Relaxed surfaces of RuMn5N2 (Cmmm)

Miller indices refer to the conventional cell with roughly a = 4.0 Å, b = 11.8 Å, c = 4.0 Å. A slab's termination, or an adsorbate's site, needn't be the most stable one. Unless it was free, the lattice is the bulk crystal's, which may come from another functional.

A (010) slab (10 Mn, 4 N and 2 Ru atoms, net moment 7.5 μB), relaxed in r2SCAN with the first 6 atoms held:
16
Lattice="3.9546 0 0 0 4.046 0 0 0 24.2746" pbc="T T F"
Mn 0 0 10.956
Mn 1.977 2.023 11.006
N 1.977 0 11.111
Mn 1.977 0 13.21
Mn 0 2.023 13.211
N 1.977 2.023 13.163
N 1.977 0 7.144
Mn 0 0 7.302
Mn 1.977 2.023 7.298
Mn 1.977 0 9.169
Ru 0 2.023 9.165
Ru 0 0 15.103
Mn 1.977 2.023 15.125
Mn 1.977 0 16.84
Mn 0 2.023 16.834
N 1.977 2.023 17.087
